Relaxed crystal structures

Ca2AlSi3 (Imm2), relaxed in r2SCAN:
{"group": "Imm2", "cell": {"a": 4.154, "b": 4.273, "c": 14.193}, "sites": [["Ca", "2a", 0, 0, 0], ["Ca", "2b", 0, 0.5, 0.2614], ["Al", "2a", 0, 0, 0.5899], ["Si", "2a", 0, 0, 0.4208], ["Si", "2b", 0, 0.5, 0.6745], ["Si", "2b", 0, 0.5, 0.8372]]}

MgNiSi2 (Cmcm), relaxed in r2SCAN:
{"group": "Cmcm", "cell": {"a": 3.694, "b": 17.526, "c": 3.652}, "sites": [["Mg", "4c", 0, 0.11, 0.25], ["Ni", "4c", 0, 0.3319, 0.25], ["Si", "4c", 0, 0.4602, 0.25], ["Si", "4c", 0, 0.7497, 0.25]]}
